Relaxed structures: Fm-3m Pd(111) on P3121 GaPO4(0001)

6 cells of Pd(111) on 2 of GaPO4(0001), with [1-21] along [1-210]; the film is strained by +1.5% and +1.5% in the plane and −1.2% along its normal. The learned potential PET-MAD placed the film on the substrate, for up to three pairs of terminations. DFT then relaxed up to 6 Å on each side of the interface, with the rest of the substrate held and the rest of the film rigid, and the same atoms of each slab alone.

The interface (Ga12O48P12Pd36), relaxed in r2SCAN+rVV10:
108
Lattice="2.4212 4.1936 0 -7.2635 4.1936 0 0 0 48" pbc="T T F"
O -1.464 2.099 6.994
O -3.895 6.525 7.248
O 0.728 1.826 8.277
P -0.837 1.949 8.293
Ga -5.223 7.281 8.263
O -1.665 5.71 8.362
P -3.115 5.874 8.453
O -3.901 4.631 8.919
O 1.206 4.619 8.934
O -1.217 2.87 9.479
O -3.678 7.025 9.555
Ga -0.253 4.249 10.173
Ga -5.021 4.179 10.264
O -6.046 5.518 10.947
O -1.23 5.543 10.947
O 0.737 3.635 11.651
O -4.097 3.656 11.745
P -3.514 2.301 12.134
P 1.329 2.301 12.134
O -2.047 2.497 12.527
O -4.468 6.691 12.527
O 0.598 1.702 13.34
O -1.823 5.895 13.34
Ga -1.096 1.898 13.973
Ga -3.517 6.092 13.973
O -4.194 4.527 14.605
O 0.649 4.527 14.605
O -1.139 3.021 15.418
O -3.56 7.215 15.418
P -5.078 4.194 15.811
P -0.236 4.194 15.811
O -5.982 5.366 16.204
O -1.139 5.366 16.204
O -4.194 3.86 17.017
O 0.649 3.86 17.017
Ga -3.517 2.295 17.65
Ga 1.325 2.295 17.65
O -1.823 2.492 18.283
O -4.244 6.685 18.283
O 0.374 1.696 19.096
O -2.047 5.89 19.096
P -1.093 1.893 19.488
P -3.514 6.086 19.488
O -4.077 4.718 19.881
O 0.765 4.718 19.881
O -1.246 2.825 20.694
O -3.667 7.018 20.694
Ga -5.071 4.194 21.327
Ga -0.229 4.194 21.327
O -6.089 5.562 21.96
O -1.246 5.562 21.96
O -4.077 3.67 22.773
O 0.765 3.67 22.773
P -3.56 2.287 23.185
P 1.321 2.295 23.179
O -2.097 2.48 23.629
O -4.492 6.712 23.619
O 0.562 1.659 24.352
O -1.9 5.87 24.364
Ga -1.132 1.694 24.946
Ga -3.565 6.099 25.087
O 0.702 4.239 25.454
O -4.471 4.606 25.578
O -1.085 2.793 26.51
O -3.364 7.019 26.645
P -0.025 3.961 26.789
P -4.972 4.102 26.95
O -0.886 5.2 27.114
O -3.674 3.76 27.747
O -5.794 5.088 27.738
O 0.969 3.616 27.848
Ga -2.472 2.377 28.077
Pd -6.049 5.151 29.846
Pd 1.199 3.75 29.913
Pd -1.173 2.37 30.046
Pd -3.634 3.809 30.041
Pd -1.204 5.176 30.031
Pd -3.627 6.561 29.989
Pd -4.443 7.99 32.126
Pd 0.449 2.358 32.165
Pd -2.03 3.747 32.248
Pd 0.409 5.135 32.22
Pd -4.445 5.169 32.211
Pd -2.027 6.554 32.236
Pd -0.377 0.971 34.378
Pd -2.824 2.343 34.421
Pd -0.39 3.742 34.406
Pd -5.243 3.777 34.391
Pd -2.821 5.156 34.423
Pd -5.216 6.585 34.398
Pd -1.182 2.386 36.602
Pd -3.603 3.784 36.602
Pd 1.239 3.784 36.602
Pd -6.024 5.182 36.602
Pd -1.182 5.182 36.602
Pd -3.603 6.58 36.602
Pd 0.433 2.387 38.797
Pd -1.988 3.785 38.797
Pd -4.409 5.183 38.797
Pd 0.433 5.183 38.797
Pd -1.988 6.58 38.797
Pd -4.409 7.978 38.797
Pd -0.375 0.986 41.019
Pd -2.796 2.384 41.019
Pd -5.218 3.782 41.019
Pd -0.375 3.782 41.019
Pd -2.796 5.18 41.019
Pd -5.218 6.578 41.019

The strained slab of Fm-3m Pd(111) alone (Pd36), relaxed in r2SCAN+rVV10:
36
Lattice="2.4212 4.1936 0 -7.2635 4.1936 0 0 0 25.6" pbc="T T F"
Pd -1.191 2.36 7.287
Pd -3.615 3.757 7.293
Pd 1.227 3.762 7.286
Pd -6.035 5.159 7.285
Pd -1.194 5.155 7.291
Pd -3.615 6.559 7.288
Pd 0.414 2.354 9.511
Pd -2.008 3.751 9.511
Pd -4.428 5.148 9.512
Pd 0.415 5.149 9.513
Pd -2.01 6.546 9.513
Pd -4.428 7.947 9.508
Pd -0.396 0.947 11.703
Pd -2.817 2.346 11.702
Pd -5.239 3.744 11.705
Pd -0.396 3.745 11.703
Pd -2.818 5.142 11.704
Pd -5.239 6.54 11.702
Pd -1.203 2.344 13.898
Pd -3.624 3.741 13.898
Pd 1.218 3.741 13.898
Pd -6.045 5.139 13.898
Pd -1.203 5.139 13.898
Pd -3.624 6.537 13.898
Pd 0.412 2.344 16.092
Pd -2.009 3.742 16.092
Pd -4.43 5.14 16.092
Pd 0.412 5.14 16.092
Pd -2.009 6.538 16.092
Pd -4.43 7.936 16.092
Pd -0.396 0.944 18.315
Pd -2.818 2.341 18.315
Pd -5.239 3.739 18.315
Pd -0.396 3.739 18.315
Pd -2.818 5.137 18.315
Pd -5.239 6.535 18.315
